Relaxed point defects in GaO2Zn2N (P63mc)

Each is one defect in a periodic cell, named by the atoms that it adds and removes. Nearby atoms may have rearranged, and its site needn't be the most stable one. Unless it was free, the lattice is the bulk crystal's, which may come from another functional.

One O vacancy (Ga18N18O35Zn36, charge +2), loosely relaxed in r2SCAN:
107
Lattice="9.6175 0 0 4.8087 8.329 0 0 0 15.6912" pbc="T T T"
Ga 9.618 1.853 0.012
Ga 4.809 4.63 0.03
Ga 9.619 7.406 0.03
Ga 3.218 1.865 0.053
Ga 6.401 1.867 0.053
Ga 7.997 4.631 0.053
Ga 11.24 4.632 0.053
Ga 6.408 7.387 0.053
Ga 12.83 7.386 0.053
O 9.614 1.847 1.933
O 3.201 1.845 1.967
O 6.411 1.846 1.967
O 4.805 4.624 1.955
O 8.014 4.623 1.967
O 11.214 4.624 1.966
O 6.409 7.404 1.967
O 9.614 7.4 1.952
O 12.819 7.403 1.967
Zn 1.591 0.927 2.688
Zn 4.805 0.914 2.683
Zn 8.018 0.926 2.689
Zn 3.206 3.701 2.683
Zn 6.402 3.701 2.683
Zn 9.614 3.688 2.687
Zn 4.805 6.468 2.683
Zn 8.017 6.477 2.684
Zn 11.21 6.478 2.683
O 1.597 0.93 4.618
O 4.811 0.922 4.608
O 8.024 0.931 4.618
O 3.209 3.704 4.608
O 6.411 3.705 4.608
O 9.619 3.694 4.617
O 4.811 6.476 4.608
O 8.02 6.482 4.608
O 11.218 6.482 4.608
Zn 3.214 1.856 5.327
Zn 6.408 1.857 5.327
Zn 4.811 4.629 5.341
Zn 8.011 4.633 5.327
Zn 11.228 4.633 5.327
Zn 6.415 7.398 5.327
Zn 9.62 7.406 5.346
Zn 12.826 7.398 5.327
Zn 9.621 1.853 5.354
N 3.214 1.855 7.331
N 6.401 1.855 7.331
N 4.806 4.626 7.34
N 8.002 4.632 7.331
N 11.227 4.633 7.33
N 6.411 7.389 7.332
N 9.616 7.403 7.345
N 12.821 7.391 7.332
N 9.618 1.851 7.404
Ga 1.64 0.901 7.796
Ga 7.978 0.903 7.797
Ga 3.208 3.704 7.845
Ga 6.404 3.704 7.845
Ga 9.616 3.746 7.796
Ga 4.807 6.471 7.846
Ga 4.808 0.922 7.85
Ga 8.017 6.479 7.85
Ga 11.217 6.479 7.851
O 1.64 0.908 9.794
O 4.814 0.921 9.801
O 7.99 0.913 9.795
O 3.21 3.705 9.796
O 6.413 3.706 9.796
O 9.62 3.747 9.793
O 4.812 6.479 9.797
O 8.024 6.485 9.801
O 11.218 6.487 9.801
Zn 9.626 1.859 9.962
Zn 3.23 1.865 10.472
Zn 6.397 1.866 10.472
Zn 4.811 4.63 10.496
Zn 7.998 4.643 10.472
Zn 11.244 4.643 10.471
Zn 6.416 7.384 10.472
Zn 9.622 7.407 10.506
Zn 12.828 7.387 10.472
O 3.192 1.862 12.422
O 6.422 1.863 12.422
O 4.807 4.626 12.439
O 8.008 4.613 12.422
O 11.223 4.61 12.421
O 6.396 7.406 12.422
O 12.838 7.408 12.422
O 9.617 7.403 12.458
Zn 4.806 0.936 13.184
Zn 3.218 3.709 13.2
Zn 6.393 3.71 13.2
Zn 4.806 6.458 13.2
Zn 8.003 6.472 13.185
Zn 11.229 6.471 13.184
Zn 1.897 0.752 13.294
Zn 7.715 0.753 13.295
Zn 9.615 4.044 13.293
N 1.607 0.924 15.188
N 4.81 0.93 15.175
N 8.012 0.924 15.188
N 3.208 3.703 15.185
N 6.411 3.704 15.186
N 9.619 3.709 15.187
N 4.811 6.481 15.185
N 8.015 6.478 15.176
N 11.223 6.478 15.175

One N vacancy (Ga18N17O36Zn36, charge +3), loosely relaxed in r2SCAN:
107
Lattice="9.6175 0 0 4.8087 8.329 0 0 0 15.6912" pbc="T T T"
Ga 9.62 1.85 0.045
Ga 3.212 1.854 0.016
Ga 6.409 1.854 0.017
Ga 4.811 4.626 0.016
Ga 8.011 4.629 0.016
Ga 11.228 4.629 0.016
Ga 6.413 7.395 0.015
Ga 9.619 7.404 0.025
Ga 12.825 7.395 0.016
O 9.615 1.844 2.032
O 3.216 1.853 1.965
O 6.398 1.854 1.965
O 4.806 4.621 1.957
O 7.999 4.63 1.965
O 11.23 4.63 1.964
O 6.41 7.382 1.964
O 9.616 7.4 1.97
O 12.821 7.383 1.965
Zn 1.648 0.891 2.593
Zn 4.807 0.917 2.646
Zn 7.965 0.892 2.595
Zn 3.212 3.702 2.639
Zn 6.399 3.703 2.639
Zn 9.614 3.749 2.592
Zn 4.806 6.46 2.638
Zn 8.017 6.475 2.645
Zn 11.214 6.474 2.647
O 1.633 0.906 4.599
O 4.813 0.924 4.602
O 7.994 0.91 4.6
O 3.209 3.702 4.595
O 6.412 3.704 4.595
O 9.618 3.729 4.598
O 4.812 6.473 4.593
O 8.021 6.477 4.602
O 11.222 6.478 4.603
Zn 9.624 1.848 4.756
Zn 3.227 1.866 5.271
Zn 6.399 1.867 5.273
Zn 4.81 4.626 5.3
Zn 7.997 4.634 5.274
Zn 11.242 4.633 5.273
Zn 6.412 7.378 5.27
Zn 9.623 7.405 5.285
Zn 12.832 7.38 5.271
N 3.213 1.872 7.295
N 6.403 1.875 7.295
N 4.807 4.622 7.318
N 7.989 4.62 7.296
N 11.242 4.619 7.296
N 6.396 7.379 7.294
N 9.617 7.401 7.311
N 12.842 7.379 7.295
Ga 4.81 0.917 7.845
Ga 8.025 6.48 7.846
Ga 11.215 6.481 7.845
Ga 3.224 3.711 7.874
Ga 6.391 3.712 7.876
Ga 4.81 6.45 7.875
Ga 1.948 0.722 7.98
Ga 7.67 0.724 7.981
Ga 9.616 4.098 7.985
O 1.597 0.934 9.776
O 4.817 0.938 9.767
O 8.034 0.936 9.775
O 3.203 3.7 9.785
O 6.428 3.704 9.786
O 9.623 3.693 9.782
O 4.818 6.49 9.785
O 8.016 6.478 9.767
O 11.236 6.479 9.767
Zn 4.815 4.63 10.53
Zn 9.627 7.41 10.526
Zn 3.241 1.876 10.568
Zn 6.395 1.88 10.569
Zn 9.626 1.854 10.571
Zn 7.991 4.648 10.574
Zn 11.263 4.648 10.572
Zn 6.417 7.373 10.571
Zn 12.839 7.376 10.569
O 4.808 4.622 12.438
O 9.617 7.399 12.433
O 3.202 1.841 12.461
O 6.416 1.842 12.462
O 9.618 1.847 12.46
O 8.02 4.623 12.466
O 11.215 4.623 12.464
O 6.413 7.405 12.463
O 12.822 7.406 12.462
Zn 1.6 0.921 13.228
Zn 4.808 0.909 13.21
Zn 8.016 0.922 13.228
Zn 3.21 3.698 13.207
Zn 6.404 3.699 13.207
Zn 9.617 3.694 13.228
Zn 4.807 6.465 13.207
Zn 8.023 6.48 13.211
Zn 11.21 6.479 13.21
N 1.603 0.925 15.216
N 4.811 0.924 15.193
N 8.021 0.926 15.216
N 3.209 3.702 15.19
N 6.413 3.702 15.191
N 9.62 3.698 15.216
N 4.811 6.476 15.19
N 8.02 6.479 15.194
N 11.22 6.479 15.193

One N vacancy (Ga18N17O36Zn36, charge +1), loosely relaxed in r2SCAN:
107
Lattice="9.6175 0 0 4.8087 8.329 0 0 0 15.6912" pbc="T T T"
Ga 3.207 1.85 0.016
Ga 6.414 1.851 0.015
Ga 9.62 1.851 0.02
Ga 4.812 4.628 0.009
Ga 8.018 4.627 0.016
Ga 11.222 4.626 0.016
Ga 6.414 7.404 0.016
Ga 9.62 7.403 0.012
Ga 12.826 7.403 0.015
O 3.201 1.844 1.963
O 6.414 1.845 1.962
O 9.616 1.847 1.974
O 4.808 4.624 1.952
O 8.018 4.623 1.963
O 11.215 4.622 1.963
O 6.411 7.404 1.963
O 9.616 7.399 1.956
O 12.822 7.403 1.962
Zn 4.807 0.919 2.649
Zn 3.207 3.7 2.645
Zn 6.408 3.7 2.649
Zn 4.808 6.471 2.649
Zn 1.603 0.919 2.663
Zn 8.01 0.919 2.661
Zn 9.615 3.699 2.663
Zn 8.014 6.475 2.653
Zn 11.217 6.475 2.65
O 1.593 0.932 4.629
O 4.813 0.923 4.592
O 8.028 0.931 4.625
O 3.213 3.704 4.587
O 6.416 3.705 4.59
O 9.62 3.687 4.629
O 4.815 6.477 4.59
O 8.02 6.479 4.596
O 11.222 6.479 4.593
Zn 9.618 1.849 5.269
Zn 3.226 1.862 5.305
Zn 6.401 1.862 5.308
Zn 4.814 4.629 5.318
Zn 8.003 4.638 5.32
Zn 11.241 4.636 5.307
Zn 6.417 7.387 5.32
Zn 9.622 7.404 5.32
Zn 12.83 7.386 5.31
N 3.205 1.861 7.312
N 6.417 1.86 7.314
N 4.81 4.625 7.321
N 8.011 4.618 7.323
N 11.232 4.616 7.313
N 6.404 7.402 7.324
N 9.618 7.4 7.321
N 12.835 7.4 7.315
Ga 7.994 0.911 7.847
Ga 1.635 0.909 7.853
Ga 4.811 0.909 7.863
Ga 3.217 3.705 7.864
Ga 6.405 3.706 7.864
Ga 9.62 3.734 7.852
Ga 4.811 6.466 7.863
Ga 8.024 6.481 7.865
Ga 11.211 6.482 7.864
O 1.586 0.936 9.766
O 4.811 0.925 9.79
O 8.035 0.934 9.765
O 3.21 3.701 9.792
O 6.416 3.7 9.792
O 9.62 3.675 9.764
O 4.812 6.477 9.792
O 8.018 6.477 9.793
O 11.224 6.476 9.79
Zn 9.619 1.848 10.546
Zn 3.21 1.854 10.516
Zn 6.418 1.852 10.515
Zn 4.815 4.628 10.523
Zn 8.018 4.625 10.515
Zn 11.226 4.625 10.515
Zn 6.414 7.403 10.516
Zn 9.623 7.404 10.525
Zn 12.83 7.403 10.515
O 3.202 1.845 12.441
O 6.415 1.845 12.441
O 4.809 4.624 12.45
O 8.019 4.622 12.44
O 11.216 4.621 12.44
O 6.412 7.404 12.441
O 9.618 7.4 12.45
O 12.822 7.404 12.44
O 9.617 1.847 12.457
Zn 1.604 0.919 13.198
Zn 4.807 0.923 13.19
Zn 8.01 0.918 13.198
Zn 3.203 3.696 13.19
Zn 6.413 3.696 13.189
Zn 9.616 3.7 13.198
Zn 4.808 6.477 13.189
Zn 8.012 6.472 13.19
Zn 11.221 6.472 13.19
N 1.605 0.926 15.192
N 4.811 0.927 15.187
N 8.018 0.926 15.192
N 3.208 3.702 15.187
N 6.416 3.701 15.186
N 9.62 3.701 15.192
N 4.812 6.48 15.186
N 8.017 6.478 15.187
N 11.224 6.477 15.187

One N vacancy (Ga18N17O36Zn36, charge +2, atomic moments summing to 0.5 μB), loosely relaxed in r2SCAN:
107
Lattice="9.6175 0 0 4.8087 8.329 0 0 0 15.6912" pbc="T T T"
Ga 3.21 1.853 0.015
Ga 6.411 1.852 0.015
Ga 9.62 1.851 0.026
Ga 4.812 4.627 0.017
Ga 8.014 4.628 0.015
Ga 11.226 4.628 0.015
Ga 6.414 7.399 0.014
Ga 9.62 7.403 0.022
Ga 12.826 7.4 0.015
O 9.616 1.846 2.003
O 3.213 1.852 1.962
O 6.401 1.853 1.962
O 4.807 4.623 1.959
O 8.004 4.629 1.963
O 11.227 4.628 1.963
O 6.411 7.388 1.962
O 9.617 7.4 1.966
O 12.822 7.387 1.962
Zn 1.633 0.901 2.608
Zn 7.979 0.901 2.608
Zn 3.21 3.701 2.649
Zn 6.403 3.702 2.649
Zn 9.615 3.734 2.609
Zn 4.807 6.465 2.649
Zn 4.807 0.918 2.655
Zn 8.016 6.476 2.655
Zn 11.216 6.475 2.655
O 1.628 0.91 4.598
O 4.813 0.922 4.602
O 7.998 0.913 4.596
O 3.21 3.701 4.595
O 6.415 3.704 4.595
O 9.62 3.724 4.6
O 4.814 6.476 4.595
O 8.023 6.48 4.601
O 11.222 6.48 4.602
Zn 9.622 1.849 4.899
Zn 3.23 1.863 5.295
Zn 6.398 1.866 5.295
Zn 4.812 4.627 5.312
Zn 7.998 4.64 5.297
Zn 11.245 4.638 5.295
Zn 6.416 7.378 5.297
Zn 9.623 7.405 5.311
Zn 12.831 7.38 5.295
N 3.214 1.866 7.307
N 6.406 1.869 7.307
N 4.808 4.625 7.32
N 7.997 4.623 7.309
N 11.238 4.623 7.307
N 6.401 7.386 7.308
N 9.618 7.401 7.323
N 12.836 7.386 7.307
Ga 1.775 0.825 7.917
Ga 7.856 0.831 7.911
Ga 4.813 0.909 7.868
Ga 3.22 3.709 7.87
Ga 6.397 3.711 7.87
Ga 9.618 3.899 7.919
Ga 4.81 6.459 7.869
Ga 8.028 6.485 7.869
Ga 11.21 6.485 7.868
O 1.596 0.93 9.783
O 4.813 0.929 9.788
O 8.027 0.93 9.782
O 3.207 3.7 9.789
O 6.419 3.702 9.79
O 9.62 3.69 9.783
O 4.814 6.482 9.789
O 8.017 6.477 9.788
O 11.227 6.477 9.788
Zn 3.225 1.864 10.542
Zn 6.404 1.865 10.541
Zn 4.814 4.629 10.528
Zn 8.002 4.636 10.543
Zn 11.243 4.634 10.542
Zn 6.414 7.386 10.542
Zn 9.625 7.406 10.532
Zn 12.833 7.387 10.541
Zn 9.621 1.85 10.551
O 4.808 4.623 12.446
O 9.618 7.399 12.448
O 3.204 1.845 12.452
O 6.413 1.845 12.452
O 9.617 1.847 12.454
O 8.017 4.623 12.453
O 11.217 4.622 12.452
O 6.412 7.402 12.453
O 12.823 7.402 12.452
Zn 1.601 0.92 13.206
Zn 4.808 0.917 13.203
Zn 8.013 0.92 13.206
Zn 3.206 3.698 13.201
Zn 6.408 3.698 13.201
Zn 9.616 3.696 13.207
Zn 4.807 6.47 13.201
Zn 8.017 6.476 13.203
Zn 11.216 6.475 13.203
N 1.604 0.925 15.201
N 4.812 0.925 15.193
N 8.019 0.926 15.201
N 3.21 3.702 15.191
N 6.414 3.702 15.192
N 9.62 3.7 15.202
N 4.812 6.477 15.191
N 8.019 6.479 15.193
N 11.223 6.478 15.193

One Zn vacancy (Ga18N18O36Zn35, charge -2), relaxed in r2SCAN:
107
Lattice="9.6175 0 0 4.8087 8.329 0 0 0 15.6912" pbc="T T T"
Ga 3.207 1.848 -0.001
Ga 4.812 4.628 0.007
Ga 9.619 7.405 0.002
Ga 12.823 7.408 -0.001
O 9.615 1.848 1.921
O 3.211 1.85 1.949
O 6.402 1.85 1.949
O 8.007 4.629 1.948
O 11.224 4.629 1.948
O 6.411 7.393 1.948
O 9.615 7.4 1.949
O 12.819 7.393 1.949
O 4.807 4.625 1.952
Zn 1.595 0.925 2.636
Zn 8.017 0.925 2.636
Zn 9.615 3.692 2.636
Zn 4.806 0.92 2.667
Zn 3.203 3.698 2.662
Zn 6.41 3.698 2.662
Zn 4.806 6.476 2.663
Zn 8.012 6.475 2.667
Zn 11.216 6.475 2.667
O 1.607 0.926 4.566
O 4.812 0.921 4.593
O 8.017 0.925 4.566
O 3.21 3.704 4.589
O 6.413 3.703 4.589
O 9.62 3.704 4.566
O 4.811 6.477 4.59
O 8.02 6.481 4.593
O 11.219 6.48 4.593
Zn 3.204 1.849 5.347
Zn 6.422 1.848 5.347
Zn 9.622 1.853 5.34
Zn 8.026 4.625 5.348
Zn 11.217 4.625 5.348
Zn 6.416 7.414 5.347
Zn 12.826 7.413 5.346
Zn 4.813 4.629 5.352
Zn 9.621 7.405 5.362
N 9.617 1.848 7.304
N 3.207 1.854 7.321
N 6.409 1.852 7.321
N 4.809 4.624 7.336
N 8.01 4.626 7.322
N 11.222 4.624 7.322
N 6.406 7.399 7.321
N 9.617 7.4 7.35
N 12.825 7.399 7.32
Ga 1.591 0.932 7.91
Ga 4.808 0.932 7.886
Ga 8.026 0.931 7.909
Ga 3.201 3.699 7.87
Ga 6.416 3.697 7.87
Ga 9.615 3.684 7.912
Ga 4.807 6.479 7.87
Ga 8.005 6.473 7.886
Ga 11.229 6.47 7.887
O 1.719 0.869 9.753
O 4.817 0.948 9.814
O 7.914 0.864 9.753
O 3.223 3.71 9.803
O 6.404 3.71 9.804
O 9.62 3.831 9.755
O 4.812 6.467 9.804
O 7.998 6.473 9.814
O 11.242 6.468 9.815
Zn 3.156 1.847 10.513
Zn 6.484 1.849 10.514
Zn 4.815 4.63 10.517
Zn 8.052 4.587 10.513
Zn 11.191 4.576 10.513
Zn 9.622 7.406 10.472
Zn 6.386 7.467 10.514
Zn 12.852 7.46 10.513
O 9.617 7.402 12.431
O 3.222 1.855 12.462
O 6.396 1.855 12.462
O 4.809 4.627 12.461
O 8.002 4.637 12.462
O 11.233 4.635 12.462
O 6.414 7.386 12.461
O 12.819 7.385 12.462
O 9.616 1.848 12.592
Zn 1.574 0.941 13.127
Zn 8.041 0.939 13.128
Zn 9.616 3.666 13.127
Zn 4.808 0.918 13.16
Zn 3.2 3.696 13.171
Zn 6.417 3.697 13.17
Zn 4.808 6.483 13.171
Zn 8.017 6.479 13.159
Zn 11.215 6.477 13.159
N 1.617 0.92 15.184
N 4.812 0.925 15.178
N 8.007 0.921 15.185
N 3.21 3.704 15.186
N 6.414 3.704 15.185
N 9.621 3.716 15.184
N 4.811 6.479 15.186
N 8.019 6.48 15.177
N 11.222 6.481 15.177
Ga 9.62 1.852 15.643
Ga 6.416 1.848 15.689
Ga 8.021 4.629 15.689
Ga 11.219 4.629 15.689
Ga 6.417 7.408 15.69

One Zn vacancy (Ga18N18O36Zn35, charge -1, atomic moments summing to 0.9 μB), loosely relaxed in r2SCAN:
107
Lattice="9.6175 0 0 4.8087 8.329 0 0 0 15.6912" pbc="T T T"
Ga 3.211 1.85 0.002
Ga 6.413 1.851 -0.001
Ga 4.812 4.63 0.012
Ga 8.018 4.633 -0.001
Ga 11.223 4.632 0.001
Ga 6.419 7.404 -0.001
Ga 9.621 7.406 0.007
Ga 12.824 7.404 -0.001
O 3.207 1.849 1.948
O 6.408 1.848 1.946
O 9.616 1.848 1.917
O 8.012 4.627 1.946
O 11.221 4.627 1.948
O 6.411 7.398 1.946
O 12.82 7.399 1.946
O 4.807 4.624 1.955
O 9.616 7.401 1.952
Zn 1.596 0.925 2.643
Zn 8.018 0.925 2.643
Zn 9.615 3.693 2.643
Zn 4.807 0.921 2.665
Zn 3.202 3.697 2.664
Zn 6.411 3.698 2.66
Zn 4.806 6.477 2.66
Zn 8.012 6.475 2.665
Zn 11.217 6.475 2.665
O 1.605 0.927 4.576
O 4.811 0.923 4.596
O 8.018 0.927 4.576
O 3.208 3.703 4.595
O 6.413 3.703 4.591
O 9.62 3.702 4.575
O 4.811 6.477 4.591
O 8.019 6.48 4.596
O 11.22 6.479 4.596
Zn 3.203 1.848 5.341
Zn 6.419 1.849 5.338
Zn 9.621 1.852 5.337
Zn 4.812 4.628 5.343
Zn 8.022 4.625 5.341
Zn 11.216 4.625 5.342
Zn 6.414 7.41 5.341
Zn 12.826 7.409 5.338
Zn 9.62 7.404 5.352
N 9.617 1.849 7.309
N 3.205 1.853 7.324
N 6.408 1.853 7.319
N 4.807 4.624 7.334
N 8.011 4.624 7.322
N 11.221 4.623 7.324
N 6.406 7.399 7.322
N 9.616 7.4 7.346
N 12.825 7.399 7.319
Ga 1.587 0.924 7.915
Ga 4.806 0.927 7.883
Ga 8.019 0.926 7.907
Ga 3.2 3.698 7.874
Ga 6.413 3.697 7.87
Ga 9.61 3.684 7.918
Ga 4.805 6.477 7.87
Ga 8.003 6.471 7.883
Ga 11.224 6.471 7.883
O 1.716 0.871 9.762
O 4.816 0.948 9.81
O 7.913 0.866 9.755
O 3.222 3.71 9.804
O 6.406 3.71 9.801
O 9.625 3.827 9.763
O 4.813 6.47 9.801
O 8.002 6.473 9.81
O 11.242 6.471 9.81
Zn 3.162 1.849 10.517
Zn 6.472 1.852 10.512
Zn 4.815 4.631 10.519
Zn 8.05 4.59 10.513
Zn 11.196 4.585 10.516
Zn 9.621 7.405 10.477
Zn 6.394 7.455 10.513
Zn 12.851 7.453 10.512
O 9.619 7.403 12.429
O 3.219 1.855 12.46
O 6.4 1.856 12.456
O 4.809 4.626 12.458
O 8.005 4.634 12.459
O 11.232 4.634 12.46
O 6.413 7.391 12.458
O 12.822 7.389 12.457
O 9.616 1.849 12.597
Zn 1.59 0.933 13.13
Zn 8.024 0.929 13.127
Zn 9.618 3.685 13.13
Zn 4.81 0.918 13.165
Zn 3.205 3.7 13.179
Zn 6.414 3.7 13.176
Zn 4.809 6.479 13.177
Zn 8.019 6.48 13.163
Zn 11.215 6.48 13.165
N 1.615 0.922 15.169
N 4.812 0.925 15.177
N 8.01 0.922 15.166
N 3.211 3.704 15.187
N 6.414 3.704 15.185
N 9.621 3.715 15.169
N 4.813 6.48 15.185
N 8.022 6.482 15.175
N 11.221 6.482 15.177
Ga 9.621 1.853 15.651

One Ga vacancy (Ga17N18O36Zn36, charge -3), loosely relaxed in r2SCAN:
107
Lattice="9.6175 0 0 4.8087 8.329 0 0 0 15.6912" pbc="T T T"
Ga 4.815 4.633 0.017
Ga 8.054 4.6 0
Ga 11.189 4.602 -0.001
O 3.233 1.862 1.977
O 6.382 1.861 1.976
O 4.809 4.627 1.978
O 7.99 4.641 1.977
O 11.243 4.642 1.977
O 6.413 7.375 1.976
O 9.616 7.403 1.961
O 12.817 7.373 1.976
O 9.615 1.849 2.504
Zn 1.61 0.922 2.566
Zn 4.806 0.92 2.643
Zn 8.003 0.919 2.567
Zn 3.199 3.697 2.648
Zn 6.417 3.695 2.648
Zn 9.617 3.709 2.572
Zn 4.806 6.486 2.646
Zn 8.014 6.477 2.638
Zn 11.215 6.477 2.64
O 1.671 0.89 4.614
O 4.81 0.922 4.602
O 7.95 0.889 4.615
O 3.215 3.707 4.608
O 6.404 3.706 4.608
O 9.62 3.779 4.616
O 4.809 6.471 4.607
O 8.019 6.481 4.598
O 11.217 6.482 4.6
Zn 9.619 1.852 5.102
Zn 3.213 1.852 5.315
Zn 6.409 1.851 5.315
Zn 4.811 4.63 5.326
Zn 8.015 4.634 5.312
Zn 11.224 4.634 5.314
Zn 6.417 7.402 5.31
Zn 9.618 7.404 5.313
Zn 12.821 7.402 5.313
N 9.615 1.849 7.232
N 3.211 1.854 7.329
N 6.402 1.854 7.33
N 4.806 4.626 7.335
N 8.004 4.629 7.326
N 11.226 4.629 7.327
N 6.408 7.393 7.325
N 9.614 7.401 7.328
N 12.82 7.393 7.327
Ga 1.59 0.929 7.797
Ga 8.024 0.93 7.799
Ga 9.615 3.689 7.797
Ga 4.807 0.924 7.857
Ga 3.204 3.701 7.857
Ga 6.409 3.701 7.857
Ga 4.806 6.477 7.856
Ga 8.011 6.476 7.856
Ga 11.218 6.476 7.856
O 1.602 0.932 9.741
O 8.019 0.931 9.743
O 9.62 3.701 9.741
O 4.811 0.926 9.79
O 3.211 3.706 9.79
O 6.414 3.705 9.79
O 4.811 6.482 9.789
O 8.018 6.482 9.789
O 11.22 6.482 9.789
Zn 3.194 1.847 10.521
Zn 6.429 1.846 10.521
Zn 9.621 1.855 10.487
Zn 4.813 4.633 10.531
Zn 8.033 4.621 10.521
Zn 11.21 4.622 10.52
Zn 6.414 7.426 10.52
Zn 9.62 7.407 10.532
Zn 12.826 7.425 10.52
O 9.61 1.849 12.385
O 3.199 1.856 12.427
O 6.407 1.853 12.427
O 4.808 4.628 12.445
O 8.012 4.621 12.427
O 11.22 4.621 12.426
O 6.404 7.407 12.427
O 9.615 7.403 12.445
O 12.822 7.401 12.426
Zn 4.799 0.935 13.215
Zn 3.19 3.694 13.211
Zn 6.42 3.692 13.21
Zn 4.804 6.493 13.209
Zn 7.998 6.47 13.216
Zn 11.224 6.466 13.216
Zn 8.054 0.949 13.292
Zn 1.538 0.958 13.295
Zn 9.611 3.635 13.295
N 1.674 0.895 15.192
N 4.809 0.938 15.196
N 7.949 0.89 15.19
N 3.222 3.713 15.196
N 6.406 3.708 15.195
N 9.624 3.78 15.191
N 4.81 6.474 15.193
N 8.005 6.473 15.196
N 11.231 6.473 15.196
Ga 3.171 1.839 15.689
Ga 6.451 1.834 15.689
Ga 9.616 7.403 15.676
Ga 12.827 7.45 15.688
Ga 6.408 7.452 15.689

One Ga vacancy (Ga17N18O36Zn36, charge -2, atomic moments summing to 0.7 μB), loosely relaxed in r2SCAN:
107
Lattice="9.6175 0 0 4.8087 8.329 0 0 0 15.6912" pbc="T T T"
Ga 3.16 1.848 0.011
Ga 6.415 1.883 0.03
Ga 4.808 4.627 0.028
Ga 8.055 4.613 0.01
Ga 11.185 4.591 0.009
Ga 6.418 7.437 0.012
Ga 9.614 7.401 0.001
Ga 12.846 7.388 0.031
O 3.222 1.856 1.97
O 6.392 1.857 1.972
O 4.808 4.627 1.98
O 7.998 4.641 1.975
O 11.233 4.639 1.972
O 6.415 7.384 1.974
O 9.62 7.406 1.962
O 12.818 7.383 1.974
O 9.601 1.839 2.232
Zn 1.578 0.937 2.599
Zn 8.022 0.93 2.626
Zn 9.614 3.672 2.595
Zn 8.016 6.478 2.649
Zn 4.801 0.923 2.655
Zn 3.195 3.697 2.657
Zn 6.421 3.702 2.662
Zn 4.812 6.486 2.662
Zn 11.213 6.472 2.655
O 1.639 0.909 4.608
O 4.812 0.925 4.604
O 7.979 0.906 4.622
O 3.214 3.707 4.608
O 6.407 3.705 4.611
O 9.62 3.743 4.606
O 4.808 6.475 4.611
O 8.02 6.483 4.601
O 11.22 6.484 4.604
Zn 9.621 1.855 5.219
Zn 3.208 1.851 5.318
Zn 6.411 1.853 5.327
Zn 4.811 4.63 5.332
Zn 8.021 4.632 5.314
Zn 11.22 4.631 5.316
Zn 6.417 7.409 5.316
Zn 9.62 7.407 5.324
Zn 12.823 7.404 5.326
N 3.21 1.854 7.328
N 6.404 1.854 7.335
N 9.616 1.85 7.278
N 4.808 4.628 7.337
N 8.007 4.63 7.325
N 11.224 4.63 7.326
N 6.41 7.396 7.327
N 9.616 7.404 7.332
N 12.822 7.396 7.334
Ga 1.598 0.927 7.815
Ga 8.018 0.928 7.818
Ga 9.616 3.697 7.814
Ga 4.807 0.925 7.858
Ga 3.205 3.703 7.856
Ga 6.411 3.703 7.858
Ga 4.808 6.478 7.859
Ga 8.014 6.478 7.855
Ga 11.219 6.477 7.858
O 1.609 0.93 9.757
O 4.813 0.928 9.794
O 8.016 0.93 9.763
O 3.213 3.709 9.791
O 6.414 3.708 9.794
O 9.622 3.709 9.756
O 4.812 6.482 9.795
O 8.02 6.484 9.79
O 11.223 6.485 9.793
Zn 3.203 1.855 10.513
Zn 6.423 1.854 10.517
Zn 9.625 1.859 10.476
Zn 4.814 4.634 10.529
Zn 8.028 4.629 10.516
Zn 11.218 4.628 10.514
Zn 6.418 7.419 10.516
Zn 9.621 7.409 10.526
Zn 12.828 7.417 10.517
O 3.204 1.859 12.426
O 6.408 1.853 12.435
O 9.617 1.851 12.387
O 8.009 4.624 12.428
O 11.225 4.622 12.426
O 6.406 7.401 12.429
O 9.616 7.403 12.447
O 12.822 7.399 12.436
O 4.808 4.627 12.451
Zn 1.566 0.948 13.246
Zn 4.795 0.933 13.201
Zn 8.056 0.95 13.2
Zn 3.193 3.695 13.207
Zn 6.422 3.7 13.203
Zn 4.811 6.487 13.203
Zn 8.003 6.47 13.21
Zn 11.22 6.461 13.203
Zn 9.618 3.659 13.259
N 7.847 0.827 15.111
N 1.692 0.869 15.147
N 4.817 0.935 15.19
N 3.216 3.711 15.196
N 6.409 3.721 15.195
N 9.613 3.789 15.159
N 4.821 6.468 15.195
N 8.012 6.478 15.195
N 11.231 6.481 15.191
